Relaxed surfaces of TlGeAsO6 (P-31c)

Miller indices refer to the conventional cell with roughly a = 4.9 Å, c = 9.4 Å. A slab's termination, or an adsorbate's site, needn't be the most stable one. Unless it was free, the lattice is the bulk crystal's, which may come from another functional.

A (10-12) slab (8 As, 8 Ge, 48 O and 8 Tl atoms), relaxed in r2SCAN+rVV10:
72
Lattice="4.9164 0 0 0 12.7119 0 0 0 26.0837" pbc="T T F"
O 3.907 3.487 7.206
O 1.597 9.773 7.238
O 2.996 5.961 7.336
O 0.724 12.419 7.349
O 1.581 2.818 7.867
As 2.571 4.403 7.93
O 4.085 9.015 7.928
Ge 0.256 10.799 7.94
Tl 2.392 0.61 8.292
Tl 4.795 6.96 8.304
O 0.923 5 8.504
O 3.477 11.244 8.457
Ge 0.004 3.318 8.707
As 2.561 9.614 8.721
O 4.232 1.582 9.142
O 1.876 7.957 9.139
O 3.371 4.241 9.488
O 1.111 10.562 9.513
O 1.474 0.566 10.355
O 4.037 6.866 10.413
O 0.633 3.085 10.476
O 3.203 9.466 10.455
As 4.884 1.438 10.881
Ge 2.477 7.784 10.911
O 3.997 12.568 11.132
O 1.527 6.171 11.202
Tl 2.43 4.136 11.521
Tl 0 10.484 11.485
O 3.385 2.104 11.69
O 0.919 8.418 11.742
Ge 2.435 0.495 11.964
As 0.018 6.837 11.996
O 4.319 5.148 12.363
O 1.82 11.475 12.372
O 0.867 1.408 12.496
O 3.423 7.717 12.555
O 3.952 10.453 13.529
O 1.591 4.051 13.587
O 3.056 0.311 13.721
O 0.638 6.695 13.711
Ge 0.024 4.963 14.12
As 2.44 11.334 14.088
O 1.539 9.752 14.341
O 3.989 3.355 14.393
Tl 0.028 1.323 14.562
Tl 2.458 7.687 14.599
O 0.931 11.999 14.882
O 3.377 5.603 14.952
As 2.491 4.021 15.203
Ge 4.898 10.387 15.173
O 1.825 2.374 15.608
O 4.172 8.704 15.628
O 0.984 4.893 15.729
O 3.338 11.304 15.67
O 4.004 1.218 16.596
O 1.347 7.608 16.571
O 3.142 3.877 16.942
O 0.582 10.214 16.944
Ge 2.454 2.141 17.377
As 4.813 8.556 17.362
O 1.535 0.459 17.58
O 3.897 6.926 17.627
Tl 0.067 4.848 17.791
Tl 2.579 11.21 17.78
Ge 2.203 7.372 18.144
As 4.804 1.056 18.154
O 0.877 2.641 18.217
O 3.289 9.156 18.155
O 1.735 5.752 18.734
O 4.378 12.21 18.748
O 0.862 8.398 18.846
O 3.467 1.972 18.878

A (10-13) slab (10 As, 10 Ge, 60 O and 10 Tl atoms), relaxed in r2SCAN+rVV10 with the first 34 atoms held:
90
Lattice="4.9164 0 0 2.4582 15.8819 0 0 0 26.8117" pbc="T T F"
O 4.293 9.853 11.287
As 4.916 11.577 11.287
O 5.805 13.178 11.379
Tl 4.916 15.262 11.498
O 1.57 1.464 11.618
As 2.458 3.065 11.709
O 3.082 4.789 11.71
O 3.404 12.309 12.021
O 1.57 8.535 12.261
O 4.293 0.147 12.591
Ge 4.916 1.924 12.553
O 0.946 3.551 12.624
Tl 4.916 5.609 12.763
O 3.97 7.666 12.903
O 5.54 11.071 12.935
Ge 4.916 9.294 12.974
O 3.347 2.683 13.266
O 3.97 14.791 13.506
O 1.834 6.429 13.817
As 2.458 8.153 13.818
O 3.347 9.753 13.909
Tl 2.458 11.838 14.029
O 6.486 13.922 14.148
O 0.624 1.365 14.24
As 2.458 15.523 14.239
O 5.862 8.885 14.551
O 4.028 5.111 14.791
O 4.293 12.604 15.122
Ge 4.916 14.381 15.083
O 3.404 0.127 15.155
Tl 2.458 2.185 15.294
O 1.512 4.242 15.433
Ge 2.458 5.87 15.505
O 3.082 7.647 15.466
O 5.431 10.31 7.038
O 6.496 15.333 7.204
O 4.352 7.24 7.498
O 3.999 14.113 7.576
Tl 4.757 12.159 7.721
O 3.358 2.155 7.881
Ge 4.608 8.974 7.876
Ge 2.911 0.483 8.157
O 3.125 9.731 8.323
O 1.46 5.771 8.448
O 1.163 0.536 8.483
As 2.649 14.775 8.534
O 6.739 13.157 8.724
Tl 4.95 2.884 9.01
O 3.98 4.928 9.011
As 4.914 6.519 9.082
O 5.514 8.3 9.314
O 6.144 15.713 9.617
O 4.009 11.908 9.782
O 1.823 3.547 10.039
Ge 2.424 5.408 9.962
O 3.416 6.974 10.086
Tl 2.473 9.022 10.227
O 3.255 14.4 10.244
O 6.398 11.091 10.386
Ge 2.442 12.692 10.42
O 5.776 6.083 10.76
O 3.961 2.33 11.006
O 3.342 15.117 15.786
O 6.436 11.397 16.052
As 4.927 4.773 16.37
Tl 4.889 8.437 16.439
O 5.843 6.349 16.465
O 4.103 3.125 16.686
O 3.99 10.503 16.766
As 4.92 12.055 16.818
O 5.486 13.894 16.824
O 1.302 1.596 17.06
O 3.425 5.581 17.054
O 1.834 9.128 17.519
Ge 2.408 10.999 17.707
Tl 2.399 14.532 17.689
O 3.416 12.576 17.77
O 5.567 4.404 18.066
O 5.808 11.768 18.341
Ge 4.492 2.924 18.51
O 4.164 7.854 18.464
As 1.847 1.131 18.566
O 3.544 1.216 18.645
As 2.733 8.594 18.909
O 3.874 15.41 18.937
Tl 2.443 5.463 19.018
O 2.926 10.202 19.418
O 0.896 2.171 19.545
O 3.379 3.722 19.616
O 1.893 7.387 19.78

A (11-24) slab (14 As, 14 Ge, 84 O and 14 Tl atoms), relaxed in r2SCAN+rVV10:
126
Lattice="8.5154 0 0 0 13.6295 0 0 0 25.2286" pbc="T T F"
O 4.255 5.881 7.075
O 4.26 12.696 7.075
O 1.704 3.566 7.425
O 1.748 6.248 7.399
O 6.837 6.264 7.448
O 6.812 10.38 7.425
O 1.679 13.079 7.448
O 6.768 13.063 7.399
O 6.883 3.446 7.466
O 1.632 10.261 7.466
O 4.252 3.614 7.572
O 4.264 10.429 7.572
Tl 4.269 1.332 7.688
As 2.79 4.84 7.676
Ge 5.778 4.775 7.686
Tl 4.247 8.147 7.688
Ge 2.737 11.59 7.686
As 5.726 11.655 7.676
O 0.041 1.019 8.846
O 8.474 7.834 8.846
Tl 8.499 3.281 8.93
Tl 0.017 10.096 8.93
O 2.625 1.259 9.077
O 5.867 1.269 9.125
O 2.648 8.083 9.125
O 5.89 8.074 9.077
Ge 1.394 6.679 9.166
As 7.101 6.673 9.163
As 1.414 13.488 9.163
Ge 7.121 13.494 9.166
O 2.755 5.258 9.383
O 5.801 5.326 9.427
O 2.715 12.141 9.427
O 5.76 12.073 9.383
O 8.485 5.512 9.494
O 0.031 12.327 9.494
O 4.297 2.812 10.58
O 4.218 9.627 10.58
O 1.537 3.034 10.817
O 6.935 2.977 10.783
O 1.58 9.792 10.783
O 6.978 9.849 10.817
Ge 2.817 1.676 10.905
As 5.699 1.664 10.914
As 2.816 8.478 10.914
Ge 5.698 8.491 10.905
O 1.567 0.26 10.955
O 6.913 0.281 11.005
Tl 4.266 5.066 11.026
O 1.602 7.096 11.005
O 6.949 7.075 10.955
Tl 4.25 11.881 11.026
O 4.29 0.514 11.196
O 4.225 7.329 11.196
O 0.03 4.578 12.309
O 8.486 11.393 12.309
O 2.639 4.756 12.506
O 5.85 4.801 12.538
O 2.665 11.616 12.538
O 5.877 11.57 12.506
Tl 0 0 12.614
As 1.394 3.407 12.614
Ge 7.119 3.407 12.614
Tl 0 6.815 12.614
Ge 1.397 10.222 12.614
As 7.121 10.222 12.614
O 5.85 2.014 12.69
O 2.639 2.059 12.722
O 2.665 8.829 12.69
O 5.877 8.874 12.722
O 0.03 2.237 12.92
O 8.486 9.052 12.92
O 4.29 6.3 14.033
O 4.225 13.115 14.033
Tl 4.266 1.749 14.202
O 6.913 6.534 14.224
Tl 4.25 8.563 14.202
O 1.602 13.348 14.224
Ge 2.817 5.139 14.324
As 5.699 5.151 14.314
O 1.567 6.555 14.273
As 2.816 11.966 14.314
Ge 5.698 11.953 14.324
O 6.949 13.37 14.273
O 1.537 3.78 14.412
O 6.935 3.837 14.445
O 6.978 10.595 14.412
O 1.58 10.652 14.445
O 4.297 4.003 14.648
O 4.218 10.817 14.648
O 8.485 1.303 15.734
O 0.031 8.117 15.734
O 5.801 1.488 15.801
O 2.755 1.557 15.845
O 2.715 8.303 15.801
O 5.76 8.372 15.845
Ge 1.394 0.136 16.063
As 7.101 0.142 16.066
O 5.867 5.546 16.104
As 1.414 6.957 16.066
Ge 7.121 6.951 16.063
O 2.648 12.361 16.104
O 2.625 5.556 16.151
O 5.89 12.371 16.151
Tl 8.499 3.533 16.299
Tl 0.017 10.348 16.299
O 0.041 5.795 16.383
O 8.474 12.61 16.383
Ge 5.778 2.04 17.543
Tl 4.269 5.483 17.54
Ge 2.737 8.855 17.543
Tl 4.247 12.298 17.54
As 2.79 1.975 17.552
As 5.726 8.79 17.552
O 4.252 3.2 17.656
O 4.264 10.015 17.656
O 1.748 0.566 17.829
O 6.837 0.551 17.78
O 1.704 3.249 17.803
O 6.883 3.369 17.762
O 1.679 7.365 17.78
O 6.768 7.381 17.829
O 6.812 10.064 17.803
O 1.632 10.184 17.762
O 4.255 0.934 18.154
O 4.26 7.749 18.154

A (2-1-12) slab (10 As, 10 Ge, 60 O and 10 Tl atoms), relaxed in r2SCAN+rVV10:
90
Lattice="8.5154 0 0 0 10.6419 0 0 0 25.7456" pbc="T T F"
O 6.792 9.257 6.914
O 1.489 9.443 6.913
Tl 0.072 7.848 7.416
O 1.7 6.42 7.501
O 8.452 4.314 7.56
O 6.858 6.411 7.602
O 4.357 7.738 7.553
As 5.42 9.016 7.806
O 4.259 10.35 7.828
Ge 2.602 9.747 8.167
Ge 1.317 5.045 8.501
As 7.197 5.054 8.585
O 6.843 3.396 9.231
O 1.563 3.259 9.323
O 1.789 0.062 9.529
O 2.661 8.483 9.464
O 5.801 8.72 9.478
O 7.042 0.338 9.633
O 2.74 5.288 9.633
Tl 0.023 1.752 9.663
O 4.181 3.04 9.681
O 5.788 5.434 9.7
O 8.491 5.638 9.67
Tl 4.234 6.924 9.655
O 0.066 8.62 9.667
As 2.84 3.729 10.591
Ge 5.603 3.771 10.573
As 1.469 9.215 10.648
Ge 7.151 9.439 10.563
O 2.618 2.219 11.598
O 5.858 2.248 11.641
O 4.189 4.491 11.616
O 1.621 7.665 11.619
O 6.997 7.723 11.616
O 0.155 9.997 11.633
O 1.589 4.387 11.803
O 2.757 9.777 11.848
O 8.458 2.152 11.915
O 6.91 4.373 11.868
Tl 8.495 6.046 11.894
O 4.37 7.497 11.892
Tl 4.288 0.731 11.997
O 5.911 9.82 11.953
Ge 1.382 2.871 12.873
As 7.085 2.871 12.873
Ge 2.923 8.192 12.873
As 5.792 8.192 12.873
Tl 4.288 5.011 13.749
O 8.458 3.59 13.83
O 5.911 6.564 13.792
O 1.589 1.355 13.942
O 6.91 1.369 13.878
O 2.757 6.607 13.898
O 4.37 8.887 13.853
Tl 8.495 10.338 13.851
O 4.189 1.251 14.13
O 2.618 3.523 14.148
O 5.858 3.494 14.105
O 0.155 6.387 14.112
O 1.621 8.719 14.127
O 6.997 8.661 14.13
As 1.469 7.169 15.097
As 2.84 2.013 15.155
Ge 5.603 1.971 15.173
Ge 7.151 6.945 15.182
O 5.788 0.308 16.046
O 8.491 0.104 16.076
O 2.74 0.455 16.113
O 4.181 2.702 16.064
Tl 0.023 3.991 16.083
O 7.042 5.404 16.113
O 0.066 7.764 16.078
Tl 4.234 9.46 16.091
O 1.789 5.68 16.217
O 5.801 7.664 16.267
O 2.661 7.901 16.282
O 1.563 2.483 16.422
O 6.843 2.347 16.514
Ge 1.317 0.697 17.244
As 7.197 0.688 17.161
Ge 2.602 6.637 17.579
O 4.259 6.034 17.918
As 5.42 7.368 17.939
O 6.858 9.973 18.143
O 8.452 1.428 18.186
O 4.357 8.646 18.193
O 1.7 9.964 18.245
Tl 0.072 8.536 18.33
O 1.489 6.941 18.832
O 6.792 7.127 18.832

A (0001) slab (8 As, 8 Ge, 48 O and 8 Tl atoms), relaxed in r2SCAN+rVV10:
72
Lattice="4.9164 0 0 0 8.5154 0 0 0 33.2764" pbc="T T F"
Tl 4.905 8.493 8.038
O 2.016 0.027 8.344
O 3.9 1.737 8.407
O 3.897 6.744 8.382
O 1.529 2.615 8.531
O 1.437 5.879 8.514
O 4.259 4.28 8.601
As 2.434 1.499 9.531
Ge 0.023 2.905 9.533
As 0.002 5.603 9.507
Ge 2.416 7.019 9.532
O 3.151 0.034 10.397
O 0.883 1.457 10.509
O 0.798 7.041 10.487
O 3.364 2.612 10.602
O 3.413 5.871 10.592
O 0.653 4.303 10.657
Tl 2.49 4.267 11.907
Tl 4.884 8.508 11.961
O 1.856 8.483 13.246
O 4.024 1.606 13.258
O 1.509 2.68 13.252
O 4.285 4.224 13.265
O 1.565 5.873 13.254
O 3.966 6.935 13.262
Ge 2.455 1.42 14.28
As 0.004 2.837 14.278
Ge 0.002 5.676 14.283
As 2.453 7.097 14.283
O 0.886 1.6 15.301
O 3.406 2.682 15.301
O 0.627 4.223 15.301
O 3.345 5.863 15.303
O 0.941 6.95 15.303
O 3.081 8.482 15.304
Tl 4.909 0.002 16.642
Tl 2.465 4.255 16.634
O 1.831 0.034 17.976
O 3.968 1.575 17.975
O 1.572 2.657 17.975
O 4.293 4.291 17.972
O 1.517 5.823 17.974
O 4.03 6.91 17.973
As 2.454 1.421 18.998
Ge 0.003 2.838 18.996
As 0.005 5.677 18.994
Ge 2.456 7.098 18.994
O 3.089 0.034 20.011
O 0.949 1.578 20.024
O 3.351 2.651 20.018
O 0.603 4.29 20.03
O 3.409 5.838 20.015
O 0.894 6.9 20.023
Tl 2.49 4.265 21.316
Tl 4.884 8.507 21.369
O 1.805 8.47 22.62
O 4.011 1.646 22.674
O 3.962 6.903 22.685
O 1.575 2.801 22.767
O 1.66 5.733 22.789
O 4.224 4.224 22.879
Ge 2.435 1.353 23.744
As 0.024 2.759 23.746
Ge 0.042 5.754 23.744
As 2.456 7.171 23.769
O 0.929 1.643 24.745
O 3.115 8.493 24.675
O 1.022 6.894 24.763
O 3.474 2.52 24.87
O 0.442 4.231 24.932
O 3.477 6.03 24.895
Tl 2.47 4.28 25.239

A (10-12) slab (12 As, 12 Ge, 72 O and 12 Tl atoms), relaxed in r2SCAN+rVV10 with the first 36 atoms held:
108
Lattice="4.9164 0 0 0 12.7119 0 0 0 32.4061" pbc="T T F"
O 1.57 4.071 13.547
O 3.97 10.449 13.522
O 0.624 6.691 13.704
O 3.082 0.29 13.753
Ge 0 4.957 14.096
As 2.458 11.313 14.096
O 3.97 3.347 14.349
O 1.57 9.726 14.325
Tl 0 1.303 14.622
Tl 2.458 7.659 14.622
O 3.347 5.593 14.92
O 0.946 11.971 14.896
As 2.458 4.006 15.149
Ge 0 10.362 15.149
O 1.834 2.316 15.492
O 4.293 8.628 15.541
O 0.946 4.869 15.722
O 3.347 11.248 15.698
O 4.028 1.219 16.708
O 1.512 7.597 16.684
O 3.082 3.838 16.865
O 0.624 10.15 16.914
Ge 2.458 2.104 17.257
As 0 8.46 17.257
O 1.512 0.495 17.51
O 4.028 6.873 17.486
Tl 0 4.807 17.784
Tl 2.458 11.163 17.784
O 0.888 2.741 18.082
O 3.404 9.119 18.057
As 0 1.154 18.311
Ge 2.458 7.51 18.311
O 1.834 5.776 18.702
O 4.293 12.176 18.653
O 3.404 2.017 18.884
O 0.888 8.395 18.859
O 3.911 3.473 7.209
O 1.597 9.774 7.234
O 3.002 5.951 7.332
O 0.726 12.422 7.351
O 1.586 2.806 7.875
As 2.575 4.395 7.926
O 4.086 9.012 7.925
Ge 0.257 10.801 7.934
Tl 2.393 0.605 8.309
Tl 4.796 6.955 8.304
O 0.928 4.99 8.501
O 3.479 11.243 8.454
Ge 0.008 3.305 8.712
As 2.563 9.612 8.716
O 1.871 7.958 9.135
O 4.236 1.576 9.16
O 3.379 4.241 9.483
O 1.112 10.567 9.507
O 1.478 0.563 10.374
O 4.028 6.874 10.406
O 0.635 3.083 10.487
O 3.198 9.47 10.452
As 4.89 1.434 10.906
Ge 2.469 7.789 10.911
O 1.517 6.179 11.195
O 3.998 12.566 11.151
Tl 2.43 4.14 11.497
Tl 0.007 10.492 11.471
O 3.387 2.102 11.706
O 0.909 8.426 11.737
Ge 2.437 0.499 11.99
As 0.007 6.845 11.989
O 4.304 5.154 12.342
O 1.833 11.476 12.389
O 0.867 1.398 12.523
O 3.413 7.719 12.553
O 3.962 4.747 19.853
O 1.592 11.069 19.883
O 0.626 0.99 20.018
O 3.071 7.312 20.064
As 2.451 5.621 20.417
Ge 0.022 11.967 20.416
O 1.549 4.04 20.669
O 3.987 10.364 20.7
Tl 2.451 1.974 20.935
Tl 0.028 8.326 20.909
O 0.942 6.287 21.212
O 3.377 12.612 21.256
Ge 4.906 4.677 21.495
As 2.485 11.032 21.5
O 1.823 9.383 21.919
O 4.177 2.997 21.954
O 3.346 5.592 22
O 0.98 11.903 22.032
O 1.346 1.9 22.899
O 3.995 8.226 22.923
O 3.138 10.89 23.246
O 0.587 4.508 23.271
As 4.811 2.854 23.69
Ge 2.45 9.162 23.694
O 1.53 7.476 23.905
O 3.895 1.223 23.952
Tl 2.578 5.511 24.103
Tl 0.066 11.861 24.097
Ge 2.201 1.665 24.473
O 3.289 3.454 24.481
As 4.8 8.072 24.48
O 0.872 9.66 24.531
O 1.732 0.044 25.055
O 4.373 6.515 25.074
O 0.861 2.692 25.172
O 3.464 8.993 25.197
